Computed properties of NaLi3Po4Se4S4 (C222)

NaLi3Po4Se4S4 was built from NaPoSe2 (I41/amd; itself a constructed crystal) by making a 1 + 1 superlattice of Se and S (110) planes (on the ordered crystal's own axes), then replacing 75% of the Na by Li in an ordered pattern.

PBEsol: plane-wave DFT (VASP), gave the structure
HSE06: hybrid DFT (VASP), at the PBEsol geometry
PET-MAD-S 1.6: machine-learned potential, relaxed for itself

Computing times, on virtual CPUs of a shared Intel Xeon server
Method | k-points | One run
PBEsol (VASP) | 5×5×4 | 3.2 min on 4 CPUs
HSE06 (VASP) | 6×6×4 | 45 min on 16 CPUs
PET-MAD-S 1.6 | n/a | under 1 s on 1 CPU
One run is the wall time to compute the 16-atom cell from scratch, at fixed geometry with those k-points, plus any analysis of its bands, orbitals and charges, which differs between methods. HSE06 (VASP) takes its exact exchange from every second k-point along each axis.

The formation energy's elemental references include the S8 molecule. Spin-orbit coupling splits the 6p bands of Po by 2 eV or more, so the gaps, masses and densities of states of a method without it are rough. HSE06 tends to make a metal's bands too wide and its moments too large, so a GGA is often nearer to measurement. The density of states is a broadened average over interpolated bands, and can be 20% or more from the value at the Fermi level itself. The k-mesh alone can make changes of about 3% in the density of states, so its trend here is hardly resolved.

{"space_group": "C222 (No. 21)", "abc_angstrom": [8.204, 11.213, 8.171], "angles": [90, 90, 90], "sites": [["Li", "4k", 0.25, 0.75, 0.2496], ["Na", "2d", 0, 0, 0.5], ["Li", "2b", 0, 0.5, 0], ["S", "4g", 0, 0.2438, 0], ["S", "4h", 0, 0.2575, 0.5], ["Se", "8l", 0.2408, 0.5025, 0.2409], ["Po", "2a", 0, 0, 0], ["Po", "2c", 0, 0.5, 0.5], ["Po", "4k", 0.25, 0.25, 0.2475]]}

At 0 K, PET-MAD-S 1.6 finds it unstable, with imaginary vibration at the zone centre (down to 96i cm⁻¹).

Property | Method and value
Formation energy (eV/atom) | PBEsol gives −0.515, PET-MAD-S 1.6 gives −0.582
Volume per atom (Å³) | PBEsol gives 23.49, PET-MAD-S 1.6 gives 24.12
Density of states within 0.4 eV of E_F (states/eV per atom) | PBEsol gives 0.23, HSE06 gives 0.17

It has no band gap in PBEsol. It has none in HSE06 either.